Relaxed crystal structures

CoOs3 (Pmmm), relaxed in r2SCAN:
{"group": "Pmmm", "cell": {"a": 2.734, "b": 4.308, "c": 18.651}, "sites": [["Co", "2q", 0, 0, 0.1089], ["Co", "2q", 0, 0, 0.3451], ["Os", "1b", 0.5, 0, 0], ["Os", "1d", 0.5, 0, 0.5], ["Os", "1e", 0, 0.5, 0], ["Os", "1g", 0, 0.5, 0.5], ["Os", "2r", 0, 0.5, 0.2614], ["Os", "2s", 0.5, 0, 0.2228], ["Os", "2t", 0.5, 0.5, 0.1333], ["Os", "2t", 0.5, 0.5, 0.3826]]}

CoOs3 (Pm-3m), relaxed in r2SCAN:
{"group": "Pm-3m", "cell": {"a": 3.745}, "sites": [["Co", "1a", 0, 0, 0], ["Os", "3c", 0, 0.5, 0.5]]}

Fe3Ir (P4/mmm), relaxed in r2SCAN:
{"group": "P4/mmm", "cell": {"a": 4.17, "c": 2.93}, "sites": [["Fe", "1a", 0, 0, 0], ["Fe", "2e", 0, 0.5, 0.5], ["Ir", "1c", 0.5, 0.5, 0]]}

Fe3Ir (P4/mmm), relaxed in OFR2:
{"group": "P4/mmm", "cell": {"a": 4.134, "c": 2.904}, "sites": [["Fe", "1a", 0, 0, 0], ["Fe", "2e", 0, 0.5, 0.5], ["Ir", "1c", 0.5, 0.5, 0]]}

CoRu3 (Cmmm), relaxed in r2SCAN:
{"group": "Cmmm", "cell": {"a": 5.259, "b": 7.409, "c": 2.651}, "sites": [["Co", "2a", 0, 0, 0], ["Ru", "2b", 0.5, 0, 0], ["Ru", "4f", 0.25, 0.25, 0.5]]}

CoRu3 (Pm-3m), relaxed in r2SCAN:
{"group": "Pm-3m", "cell": {"a": 3.712}, "sites": [["Co", "1a", 0, 0, 0], ["Ru", "3c", 0, 0.5, 0.5]]}
